Relaxed structures from a DFT study of hexafluorobutadiene adsorbed on amorphous SiO2 with 4.1 Si-CH3 per nm²

They can include metastable forms and reference structures, such as a clean host or a free molecule. Learned potentials proposed many of the starting structures, and made any amorphous part.

A slab (C10F6H24O54Si29), relaxed in r2SCAN+rVV10 with the first 34 atoms held:
123
Lattice="12.0481 0 0 -0.1842 12.0409 0 0 0 32" pbc="T T F"
H 6.495 8.504 5
H 1.397 2.37 5.221
H 5.891 4.253 5.189
H 11.44 11.547 5.236
O 0.269 11.591 5.618
O 0.771 2.226 5.933
O 8.161 3.645 6.092
H 10.633 4.226 6.212
Si 6.606 3.958 6.436
Si 6.571 8.685 6.449
Si 0.771 0.764 6.654
O 7.192 10.182 6.744
H 2.94 4.14 6.884
Si 9.444 3.98 7.027
O 5.941 2.668 7.147
O 7.549 7.546 7.092
O 5.076 8.57 7.086
O 2.237 0.405 7.21
O 6.488 5.182 7.481
O 9.145 0.083 7.704
O 11.695 0.874 7.784
O 9.067 5.368 7.81
O 3.884 10.753 7.875
O 9.703 2.679 7.951
Si 7.654 6.183 7.968
Si 7.948 10.878 8
Si 3.326 0.06 8.346
Si 10.2 1.178 8.301
Si 4.285 9.267 8.312
O 8.806 9.659 8.647
O 2.967 8.441 8.835
O 6.863 11.426 9.101
O 5.329 9.28 9.562
O 2.308 11.819 9.685
Si 2.993 4.31 8.331
O 3.009 5.904 8.474
O 4.473 1.161 8.66
Si 5.354 2.519 8.666
O 4.353 3.736 8.988
O 1.755 3.654 9.152
O 7.333 6.447 9.533
Si 2.855 7.031 9.59
O 6.512 2.639 9.815
O 10.336 1.087 9.901
Si 9.217 9.48 10.205
O 1.424 6.811 10.326
O 10.703 10.023 10.437
O 11.692 3.291 10.59
O 4.143 7.038 10.589
Si 1.263 3.346 10.667
O 9.033 7.972 10.722
Si 7.103 11.46 10.71
O 9.022 3.141 10.822
Si 10.442 2.328 10.941
Si 4.981 8.404 10.92
Si 7.573 2.418 11.023
Si 7.699 7.082 10.973
Si 2.007 0.318 11.122
O 7.913 0.849 11.06
O 8.204 10.362 11.092
O 1.933 1.946 11.158
O 0.329 11.835 11.349
O 6.42 7.959 11.517
O 1.677 4.591 11.667
Si 11.457 10.585 11.748
O 5.88 11.232 11.742
Si 1.187 6.154 11.796
O 3.981 9.267 11.856
F 4.3 2.914 12.077
O 8.054 5.998 12.097
O 0.34 9.341 12.195
O 2.781 11.681 12.247
O 10.748 1.75 12.408
O 11.74 6.201 12.43
O 7.071 2.75 12.539
F 4.832 4.908 12.741
O 1.976 7.197 12.785
Si 3.376 10.326 12.929
O 10.41 11.169 12.858
C 4.292 3.765 13.067
H 10.418 4.325 13.11
H 8.96 3.431 13.284
Si 1.181 8.54 13.323
Si 5.983 11.222 13.403
Si 10.314 0.627 13.498
Si 8.598 5.833 13.637
C 9.52 4.236 13.723
H 8.287 10.327 13.698
O 8.745 0.944 13.806
H 7.04 9.091 13.752
O 6.195 0.712 13.907
Si 7.366 1.819 13.887
O 2.274 9.584 13.861
O 4.545 10.714 13.949
F 1.783 2.165 13.983
Si 11.36 6.627 13.999
O 9.769 6.939 14.006
C 7.285 10.109 14.058
C 3.752 3.501 14.257
O 0.094 8.019 14.394
C 3.004 2.309 14.568
H 6.368 5.421 14.623
H 9.824 3.961 14.73
H 6.813 7.12 14.689
H 0.016 4.36 14.774
C 7.196 6.104 14.806
H 0.246 0.442 14.931
C 11.259 0.752 15.065
H 7.278 10.148 15.15
F 3.822 4.479 15.202
C -0.026 5.367 15.187
C 3.374 1.353 15.418
H 11.255 1.771 15.458
C 7.224 2.74 15.472
H 6.267 3.259 15.536
H 0.991 5.666 15.452
F 2.638 0.311 15.709
H 8.014 3.456 15.671
H 10.807 0.097 15.813
H 7.516 5.989 15.843
F 4.492 1.365 16.094
H 11.442 5.336 16.113
H 7.235 1.989 16.266

A slab (C10F6H24O54Si29), relaxed in r2SCAN+rVV10 with the first 34 atoms held:
123
Lattice="12.0481 0 0 -0.1842 12.0409 0 0 0 32" pbc="T T F"
H 6.495 8.504 5
H 1.397 2.37 5.221
H 5.891 4.253 5.189
H 11.44 11.547 5.236
O 0.269 11.591 5.618
O 0.771 2.226 5.933
O 8.161 3.645 6.092
H 10.633 4.226 6.212
Si 6.606 3.958 6.436
Si 6.571 8.685 6.449
Si 0.771 0.764 6.654
O 7.192 10.182 6.744
H 2.94 4.14 6.884
Si 9.444 3.98 7.027
O 5.941 2.668 7.147
O 7.549 7.546 7.092
O 5.076 8.57 7.086
O 2.237 0.405 7.21
O 6.488 5.182 7.481
O 9.145 0.083 7.704
O 11.695 0.874 7.784
O 9.067 5.368 7.81
O 3.884 10.753 7.875
O 9.703 2.679 7.951
Si 7.654 6.183 7.968
Si 7.948 10.878 8
Si 3.326 0.06 8.346
Si 10.2 1.178 8.301
Si 4.285 9.267 8.312
O 8.806 9.659 8.647
O 2.967 8.441 8.835
O 6.863 11.426 9.101
O 5.329 9.28 9.562
O 2.308 11.819 9.685
Si 2.999 4.306 8.333
O 3.001 5.899 8.479
O 4.472 1.161 8.659
Si 5.359 2.515 8.669
O 4.363 3.737 8.986
O 1.772 3.636 9.161
O 7.33 6.446 9.529
Si 2.852 7.031 9.592
O 6.508 2.62 9.829
O 10.333 1.083 9.899
Si 9.214 9.479 10.206
O 1.42 6.814 10.326
O 10.695 10.034 10.445
O 11.687 3.291 10.559
O 4.144 7.034 10.585
Si 1.254 3.345 10.669
O 9.039 7.968 10.714
Si 7.102 11.458 10.712
O 9.016 3.146 10.808
Si 10.435 2.335 10.924
Si 4.985 8.398 10.919
Si 7.579 2.405 11.031
Si 7.705 7.077 10.966
Si 2.008 0.317 11.124
O 7.933 0.838 11.067
O 8.191 10.348 11.094
O 1.927 1.953 11.199
O 0.321 11.853 11.336
O 6.425 7.95 11.513
O 1.638 4.595 11.672
Si 11.457 10.601 11.748
O 5.88 11.248 11.749
Si 1.164 6.163 11.796
F 4.749 4.383 11.939
O 3.99 9.253 11.863
O 8.072 5.983 12.075
F 4.445 2.241 12.196
O 0.348 9.363 12.19
O 2.771 11.648 12.23
O 10.742 1.774 12.394
O 11.713 6.218 12.425
O 7.108 2.723 12.561
C 4.308 3.431 12.722
O 1.952 7.202 12.788
Si 3.381 10.314 12.933
O 10.424 11.189 12.87
H 10.423 4.327 13.15
H 8.966 3.429 13.294
Si 1.171 8.551 13.324
Si 5.992 11.207 13.411
Si 10.356 0.654 13.503
Si 8.582 5.827 13.626
C 9.512 4.238 13.744
H 7.085 9.074 13.684
H 8.302 10.34 13.714
O 8.8 0.959 13.873
Si 7.397 1.804 13.918
C 3.735 3.685 13.903
O 2.278 9.576 13.869
O 4.553 10.703 13.947
O 6.244 0.682 13.955
Si 11.335 6.649 13.994
O 9.74 6.943 14.014
C 7.298 10.083 14.039
F 2.872 1.519 14.287
F 3.668 4.975 14.284
O 0.064 8.044 14.382
H 6.311 5.399 14.452
H 6.741 7.097 14.603
H 0.422 0.695 14.73
C 7.12 6.08 14.724
C 3.119 2.738 14.792
H 9.792 3.969 14.761
H -0.001 4.389 14.787
C 11.418 0.839 14.989
H 7.266 10.076 15.132
C -0.035 5.4 15.189
H 11.311 1.831 15.433
H 0.986 5.704 15.434
C 7.185 2.745 15.485
H 6.183 3.176 15.515
H 11.162 0.098 15.748
H 7.902 3.534 15.678
H 7.355 5.936 15.78
C 2.739 2.964 16.054
H 11.447 5.381 16.122
H 7.247 2.017 16.299
F 2.938 4.083 16.712
F 2.101 2.073 16.778

A slab (C10F6H24O54Si29), relaxed in r2SCAN+rVV10 with the first 34 atoms held:
123
Lattice="12.0481 0 0 -0.1842 12.0409 0 0 0 32" pbc="T T F"
H 6.495 8.504 5
H 1.397 2.37 5.221
H 5.891 4.253 5.189
H 11.44 11.547 5.236
O 0.269 11.591 5.618
O 0.771 2.226 5.933
O 8.161 3.645 6.092
H 10.633 4.226 6.212
Si 6.606 3.958 6.436
Si 6.571 8.685 6.449
Si 0.771 0.764 6.654
O 7.192 10.182 6.744
H 2.94 4.14 6.884
Si 9.444 3.98 7.027
O 5.941 2.668 7.147
O 7.549 7.546 7.092
O 5.076 8.57 7.086
O 2.237 0.405 7.21
O 6.488 5.182 7.481
O 9.145 0.083 7.704
O 11.695 0.874 7.784
O 9.067 5.368 7.81
O 3.884 10.753 7.875
O 9.703 2.679 7.951
Si 7.654 6.183 7.968
Si 7.948 10.878 8
Si 3.326 0.06 8.346
Si 10.2 1.178 8.301
Si 4.285 9.267 8.312
O 8.806 9.659 8.647
O 2.967 8.441 8.835
O 6.863 11.426 9.101
O 5.329 9.28 9.562
O 2.308 11.819 9.685
Si 3 4.311 8.333
O 3.011 5.906 8.47
O 4.471 1.163 8.659
Si 5.356 2.517 8.666
O 4.362 3.74 8.987
O 1.773 3.657 9.171
O 7.33 6.458 9.526
Si 2.854 7.029 9.59
O 6.512 2.626 9.815
O 10.334 1.088 9.901
Si 9.221 9.489 10.205
O 1.422 6.799 10.323
O 10.699 10.056 10.44
O 11.708 3.276 10.582
O 4.145 7.032 10.588
Si 1.278 3.346 10.684
O 9.044 7.978 10.717
Si 7.103 11.459 10.712
O 9.017 3.145 10.818
Si 10.44 2.336 10.932
Si 4.983 8.4 10.918
Si 7.572 2.412 11.026
Si 7.707 7.089 10.962
Si 2.024 0.324 11.127
O 7.922 0.844 11.065
O 8.199 10.357 11.094
O 1.978 1.959 11.19
O 0.335 11.869 11.354
O 6.425 7.957 11.515
O 1.654 4.593 11.695
Si 11.455 10.621 11.749
O 5.882 11.23 11.745
Si 1.166 6.159 11.797
O 3.976 9.255 11.852
O 8.074 5.986 12.062
O 0.337 9.374 12.188
O 2.79 11.669 12.246
O 10.734 1.776 12.406
O 11.716 6.21 12.43
O 7.057 2.734 12.537
O 1.947 7.213 12.778
Si 3.382 10.314 12.932
O 10.413 11.202 12.866
H 10.414 4.312 13.164
H 8.944 3.432 13.294
Si 1.162 8.558 13.316
Si 5.991 11.204 13.408
Si 10.319 0.661 13.508
Si 8.578 5.831 13.614
C 9.496 4.236 13.746
H 7.091 9.085 13.724
H 8.309 10.349 13.707
O 8.755 0.973 13.846
F 4.168 3.719 13.765
O 6.199 0.689 13.926
Si 7.349 1.818 13.894
O 2.269 9.583 13.863
O 4.561 10.673 13.947
F 2.448 2.404 13.977
Si 11.325 6.651 13.994
O 9.731 6.95 14
C 7.309 10.103 14.051
H 6.317 5.373 14.412
O 0.06 8.045 14.377
C 3.229 3.273 14.563
H 6.711 7.086 14.566
C 7.103 6.075 14.698
H 0.353 0.675 14.791
H 9.761 3.968 14.767
H -0.002 4.399 14.812
C 11.345 0.833 15.021
F 3.553 6.416 15.003
H 7.29 10.122 15.143
C -0.075 5.41 15.211
H 11.241 1.825 15.464
C 7.14 2.749 15.466
H 6.138 3.18 15.505
H 0.925 5.73 15.509
H 7.858 3.539 15.66
H 11.056 0.094 15.771
C 3.065 3.666 15.826
H 7.328 5.938 15.757
H 11.364 5.373 16.117
C 4.044 5.915 16.11
H 7.207 2.019 16.276
F 2.075 3.077 16.536
C 3.834 4.663 16.519
F 4.783 6.776 16.758
F 4.372 4.292 17.701

A slab (C10F6H24O54Si29), relaxed in r2SCAN+rVV10 with the first 34 atoms held:
123
Lattice="12.0481 0 0 -0.1842 12.0409 0 0 0 32" pbc="T T F"
H 6.495 8.504 5
H 1.397 2.37 5.221
H 5.891 4.253 5.189
H 11.44 11.547 5.236
O 0.269 11.591 5.618
O 0.771 2.226 5.933
O 8.161 3.645 6.092
H 10.633 4.226 6.212
Si 6.606 3.958 6.436
Si 6.571 8.685 6.449
Si 0.771 0.764 6.654
O 7.192 10.182 6.744
H 2.94 4.14 6.884
Si 9.444 3.98 7.027
O 5.941 2.668 7.147
O 7.549 7.546 7.092
O 5.076 8.57 7.086
O 2.237 0.405 7.21
O 6.488 5.182 7.481
O 9.145 0.083 7.704
O 11.695 0.874 7.784
O 9.067 5.368 7.81
O 3.884 10.753 7.875
O 9.703 2.679 7.951
Si 7.654 6.183 7.968
Si 7.948 10.878 8
Si 3.326 0.06 8.346
Si 10.2 1.178 8.301
Si 4.285 9.267 8.312
O 8.806 9.659 8.647
O 2.967 8.441 8.835
O 6.863 11.426 9.101
O 5.329 9.28 9.562
O 2.308 11.819 9.685
Si 2.999 4.305 8.335
O 2.997 5.899 8.476
O 4.469 1.164 8.659
Si 5.358 2.517 8.668
O 4.367 3.743 8.985
O 1.78 3.635 9.174
O 7.322 6.46 9.523
Si 2.855 7.03 9.59
O 6.511 2.624 9.819
O 10.329 1.08 9.9
Si 9.218 9.48 10.205
O 1.424 6.817 10.329
O 10.701 10.032 10.445
O 11.704 3.267 10.571
O 4.146 7.031 10.584
Si 1.272 3.338 10.686
O 9.035 7.969 10.721
Si 7.103 11.457 10.712
O 9.017 3.141 10.817
Si 10.437 2.329 10.93
Si 4.981 8.4 10.918
Si 7.571 2.411 11.032
Si 7.696 7.081 10.962
Si 2.022 0.319 11.129
O 7.919 0.842 11.067
O 8.203 10.357 11.093
O 1.969 1.954 11.214
O 0.334 11.854 11.345
O 6.422 7.959 11.516
O 1.632 4.597 11.684
Si 11.457 10.608 11.749
O 5.883 11.223 11.746
Si 1.166 6.161 11.793
O 3.969 9.251 11.852
O 8.044 5.963 12.053
O 0.343 9.363 12.198
O 2.783 11.661 12.251
O 10.738 1.764 12.398
O 11.696 6.242 12.392
O 7.066 2.731 12.546
O 1.945 7.196 12.795
Si 3.385 10.31 12.935
O 10.42 11.189 12.868
H 10.426 4.337 13.153
H 8.978 3.427 13.325
Si 1.174 8.55 13.323
Si 5.997 11.199 13.409
Si 10.326 0.652 13.503
Si 8.546 5.818 13.608
H 7.094 9.074 13.724
H 8.311 10.339 13.706
O 8.764 0.959 13.843
C 9.517 4.254 13.75
O 6.214 0.681 13.93
Si 7.362 1.812 13.902
Si 11.253 6.727 13.901
O 9.675 6.996 13.94
O 2.275 9.576 13.873
O 4.564 10.672 13.947
C 7.311 10.092 14.05
H 6.284 5.384 14.436
O 0.05 8.033 14.372
H 6.705 7.088 14.574
C 7.086 6.073 14.705
H 0.363 0.672 14.774
H 9.809 4.023 14.772
F 11.691 5.596 14.92
C 11.358 0.845 15.008
H 7.293 10.111 15.143
H 11.255 1.852 15.416
C 7.173 2.741 15.475
H 6.174 3.178 15.524
H 7.902 3.521 15.668
H 11.065 0.133 15.782
H 7.329 5.937 15.759
H 7.245 2.006 16.28
H 1.937 2.443 16.428
F 9.526 5.276 16.969
F 1.415 4.935 17.176
C 1.453 2.58 17.398
C 0.679 3.835 17.401
H 0.808 1.728 17.596
C 11.417 3.995 17.61
C 10.686 5.231 17.671
F 10.647 2.887 17.777
H 2.239 2.624 18.156
F 10.39 7.469 18.248
C 11.048 6.337 18.319
F 0.058 6.429 19.085

A slab (C10F6H24O54Si29), relaxed in r2SCAN+rVV10 with the first 34 atoms held:
123
Lattice="12.0481 0 0 -0.1842 12.0409 0 0 0 32" pbc="T T F"
H 6.495 8.504 5
H 1.397 2.37 5.221
H 5.891 4.253 5.189
H 11.44 11.547 5.236
O 0.269 11.591 5.618
O 0.771 2.226 5.933
O 8.161 3.645 6.092
H 10.633 4.226 6.212
Si 6.606 3.958 6.436
Si 6.571 8.685 6.449
Si 0.771 0.764 6.654
O 7.192 10.182 6.744
H 2.94 4.14 6.884
Si 9.444 3.98 7.027
O 5.941 2.668 7.147
O 7.549 7.546 7.092
O 5.076 8.57 7.086
O 2.237 0.405 7.21
O 6.488 5.182 7.481
O 9.145 0.083 7.704
O 11.695 0.874 7.784
O 9.067 5.368 7.81
O 3.884 10.753 7.875
O 9.703 2.679 7.951
Si 7.654 6.183 7.968
Si 7.948 10.878 8
Si 3.326 0.06 8.346
Si 10.2 1.178 8.301
Si 4.285 9.267 8.312
O 8.806 9.659 8.647
O 2.967 8.441 8.835
O 6.863 11.426 9.101
O 5.329 9.28 9.562
O 2.308 11.819 9.685
Si 2.955 4.263 8.344
O 2.802 5.846 8.555
O 4.451 1.18 8.654
Si 5.338 2.532 8.657
O 4.367 3.78 8.965
O 1.805 3.447 9.151
O 7.385 6.431 9.54
Si 2.949 7.029 9.613
O 6.487 2.622 9.802
O 10.306 1.086 9.911
Si 9.197 9.506 10.202
O 4.36 6.945 10.417
O 11.659 3.268 10.484
O 10.638 10.15 10.455
O 1.695 6.989 10.614
Si 1.222 3.231 10.652
O 9.117 7.979 10.693
Si 7.068 11.469 10.719
O 8.968 3.171 10.772
Si 10.386 2.371 10.906
Si 5.099 8.327 10.875
Si 7.535 2.436 11.022
Si 7.805 7.058 10.963
O 7.872 0.859 11.108
O 8.132 10.326 11.09
Si 1.982 0.18 11.166
O 1.807 1.816 11.246
O 6.531 7.936 11.508
O 1.589 4.524 11.593
O 0.392 11.556 11.565
O 5.824 11.241 11.726
O 4.06 9.075 11.85
Si 1.327 6.097 11.907
Si 11.206 10.595 11.903
O 8.213 5.997 12.092
O 2.827 11.504 12.201
O 11.849 6.517 12.282
O 10.677 1.917 12.416
O 7.005 2.841 12.503
O 11.543 9.197 12.64
O 10.166 11.408 12.844
Si 3.389 10.137 12.872
O 2.262 6.6 13.156
H 10.703 4.575 13.343
Si 11.338 7.727 13.269
Si 5.91 11.255 13.391
Si 10.2 0.846 13.538
Si 8.818 6.116 13.622
O 9.823 7.436 13.7
H 7.17 9.225 13.654
O 2.261 9.279 13.663
H 8.271 10.58 13.791
O 6.096 0.759 13.867
O 8.659 1.204 13.905
Si 7.203 1.942 13.875
H 9.28 3.704 13.875
O 4.518 10.599 13.918
F 1.135 3.079 13.979
C 9.838 4.628 14.005
C 7.278 10.233 14.056
Si 1.921 7.8 14.207
O 0.335 7.707 14.539
H 6.631 5.665 14.624
H 6.963 7.393 14.607
C 7.41 6.413 14.779
H 0.207 0.661 14.859
C 2.014 3.145 15.013
H 10.204 4.662 15.035
F 3.918 4.959 14.992
C 11.214 0.915 15.062
H 7.19 10.181 15.144
F 2.415 1.869 15.243
C 2.844 4.28 15.286
C 6.936 2.937 15.394
H 5.972 3.445 15.358
H 11.188 1.909 15.512
F 2.735 7.525 15.526
H 7.71 3.68 15.575
H 10.827 0.202 15.794
H 7.725 6.367 15.824
C 1.835 4.122 16.107
H 6.919 2.252 16.244
H 0.611 6.529 16.899
F 11.773 4.081 17.043
C 1.018 4.477 17.3
C 1.036 5.922 17.696
H 2.059 6.245 17.88
F 1.444 3.693 18.344
H 0.444 6.034 18.603

A slab (C10F6H24O54Si29), relaxed in r2SCAN+rVV10 with the first 34 atoms held:
123
Lattice="12.0481 0 0 -0.1842 12.0409 0 0 0 32" pbc="T T F"
H 6.495 8.504 5
H 1.397 2.37 5.221
H 5.891 4.253 5.189
H 11.44 11.547 5.236
O 0.269 11.591 5.618
O 0.771 2.226 5.933
O 8.161 3.645 6.092
H 10.633 4.226 6.212
Si 6.606 3.958 6.436
Si 6.571 8.685 6.449
Si 0.771 0.764 6.654
O 7.192 10.182 6.744
H 2.94 4.14 6.884
Si 9.444 3.98 7.027
O 5.941 2.668 7.147
O 7.549 7.546 7.092
O 5.076 8.57 7.086
O 2.237 0.405 7.21
O 6.488 5.182 7.481
O 9.145 0.083 7.704
O 11.695 0.874 7.784
O 9.067 5.368 7.81
O 3.884 10.753 7.875
O 9.703 2.679 7.951
Si 7.654 6.183 7.968
Si 7.948 10.878 8
Si 3.326 0.06 8.346
Si 10.2 1.178 8.301
Si 4.285 9.267 8.312
O 8.806 9.659 8.647
O 2.967 8.441 8.835
O 6.863 11.426 9.101
O 5.329 9.28 9.562
O 2.308 11.819 9.685
Si 2.999 4.306 8.335
O 3 5.9 8.485
O 4.47 1.163 8.657
Si 5.358 2.515 8.667
O 4.366 3.741 8.99
O 1.773 3.637 9.163
O 7.331 6.45 9.531
Si 2.845 7.034 9.595
O 6.515 2.614 9.815
O 10.343 1.088 9.9
Si 9.228 9.483 10.201
O 1.414 6.818 10.332
O 10.705 10.05 10.435
O 11.708 3.277 10.584
O 4.139 7.041 10.591
Si 1.278 3.344 10.68
O 9.047 7.969 10.712
Si 7.109 11.447 10.713
O 9.019 3.143 10.816
Si 10.443 2.333 10.934
Si 4.974 8.412 10.922
O 7.949 0.826 11.044
Si 7.582 2.388 11.017
Si 7.696 7.103 10.959
Si 2.028 0.326 11.13
O 8.202 10.341 11.092
O 1.978 1.961 11.197
O 0.34 11.864 11.355
O 6.419 7.969 11.509
O 1.657 4.601 11.672
Si 11.457 10.617 11.747
Si 1.17 6.16 11.802
O 3.961 9.276 11.835
O 5.899 11.224 11.759
O 8.048 6.011 12.087
O 0.329 9.364 12.191
O 2.797 11.683 12.251
O 10.728 1.779 12.411
H 4.48 5.488 12.38
O 7.069 2.685 12.529
O 11.726 6.195 12.453
H 4.063 3.811 12.725
O 1.953 7.215 12.784
Si 3.385 10.325 12.934
O 10.412 11.198 12.858
C 4.597 4.682 13.101
H 5.654 4.422 13.152
H 8.876 3.47 13.294
H 10.406 4.254 13.29
Si 1.169 8.564 13.32
Si 6.006 11.176 13.425
Si 10.325 0.653 13.511
Si 8.632 5.858 13.589
H 8.294 10.23 13.665
C 9.441 4.234 13.796
O 8.765 0.959 13.863
Si 7.355 1.801 13.912
H 7.017 9.026 13.876
O 2.267 9.597 13.86
O 4.564 10.667 13.949
O 6.224 0.658 13.955
F 2.49 2.623 14.008
Si 11.352 6.652 14.014
O 9.754 6.968 13.986
F 4.633 7.33 14.071
C 7.305 10.06 14.081
O 0.078 8.046 14.391
C 4.087 5.087 14.455
F 7.404 6.082 14.572
H 0.379 0.701 14.759
H 9.598 3.967 14.839
C 4.129 6.37 14.819
H 11.975 4.387 14.871
C 11.371 0.825 15.01
C 2.984 2.967 15.183
H 6.986 3.885 15.232
C -0.083 5.411 15.242
H 7.351 10.181 15.166
C 7.146 2.826 15.429
C 3.659 4.093 15.422
H 11.247 1.806 15.472
H 0.943 5.684 15.501
H 11.116 0.067 15.752
H 6.27 2.453 15.963
F 3.695 6.865 15.958
F 2.72 2.059 16.099
H 8.002 2.731 16.098
H 11.383 5.438 16.165
F 4.012 4.29 16.715

A slab (C6H24O54Si29), relaxed in r2SCAN+rVV10 with the first 34 atoms held:
113
Lattice="12.0481 0 0 -0.1842 12.0409 0 0 0 28" pbc="T T F"
H 6.495 8.504 5
H 1.397 2.37 5.221
H 5.891 4.253 5.189
H 11.44 11.547 5.236
O 0.269 11.591 5.618
O 0.771 2.226 5.933
O 8.161 3.645 6.092
H 10.633 4.226 6.212
Si 6.606 3.958 6.436
Si 6.571 8.685 6.449
Si 0.771 0.764 6.654
O 7.192 10.182 6.744
H 2.94 4.14 6.884
Si 9.444 3.98 7.027
O 5.941 2.668 7.147
O 7.549 7.546 7.092
O 5.076 8.57 7.086
O 2.237 0.405 7.21
O 6.488 5.182 7.481
O 9.145 0.083 7.704
O 11.695 0.874 7.784
O 9.067 5.368 7.81
O 3.884 10.753 7.875
O 9.703 2.679 7.951
Si 7.654 6.183 7.968
Si 7.948 10.878 8
Si 3.326 0.06 8.346
Si 10.2 1.178 8.301
Si 4.285 9.267 8.312
O 8.806 9.659 8.647
O 2.967 8.441 8.835
O 6.863 11.426 9.101
O 5.329 9.28 9.562
O 2.308 11.819 9.685
Si 2.999 4.32 8.316
O 3.073 5.925 8.295
O 4.447 1.171 8.641
Si 5.323 2.521 8.64
O 4.356 3.756 8.978
O 1.803 3.713 9.229
Si 3.107 6.97 9.494
O 7.404 6.405 9.555
O 6.464 2.59 9.771
O 10.269 1.106 9.92
Si 9.194 9.515 10.219
O 4.494 6.92 10.33
O 11.611 3.286 10.358
O 1.923 6.589 10.479
O 9.127 7.979 10.648
O 10.622 10.132 10.611
O 8.886 3.208 10.695
Si 1.157 3.281 10.651
Si 7.041 11.472 10.722
Si 10.321 2.451 10.848
Si 5.137 8.317 10.861
Si 7.483 2.443 11.002
Si 7.835 7.063 10.967
Si 1.919 0.207 11.135
O 7.826 0.867 11.144
O 8.103 10.327 11.091
O 1.774 1.85 11.164
O 6.564 7.952 11.515
O 0.294 11.691 11.587
O 5.763 11.232 11.689
O 1.385 4.428 11.803
O 4.036 9.024 11.797
Si 1.48 6.039 11.916
Si 11.078 10.795 12.017
O 2.75 11.488 12.149
O 8.288 6.082 12.153
O 0.269 7.095 12.283
O 10.57 2.168 12.41
O 6.897 2.886 12.448
Si 3.265 10.07 12.766
O 9.963 11.705 12.761
O 11.365 9.634 13.102
O 2.332 6.551 13.253
O 2.026 9.206 13.357
Si 5.762 11.258 13.353
Si 10.069 1.099 13.524
H 10.764 4.858 13.485
Si 1.231 7.788 13.473
H 7.162 9.297 13.64
Si 8.813 6.327 13.702
O 5.981 0.773 13.808
Si 7.028 2.018 13.844
O 9.682 7.717 13.831
O 4.367 10.56 13.848
H 8.116 10.757 13.822
O 8.543 1.417 13.972
H 9.382 3.965 14.111
C 7.157 10.302 14.058
C 9.911 4.916 14.164
Si 10.863 8.691 14.346
H 6.577 5.724 14.53
H 6.816 7.462 14.579
H 0.133 0.847 14.743
O 0.22 7.896 14.735
C 7.303 6.503 14.761
C 11.174 1.195 14.988
H 7.046 10.23 15.143
H 5.663 3.531 15.203
H 10.294 5.042 15.18
H 11.252 2.232 15.323
C 6.631 3.04 15.313
H 7.384 3.802 15.509
H 9.495 10.293 15.62
H 10.798 0.599 15.819
H 7.538 6.448 15.827
C 10.343 9.642 15.83
H 6.577 2.386 16.186
H 11.172 10.246 16.199
H 10.048 8.954 16.626
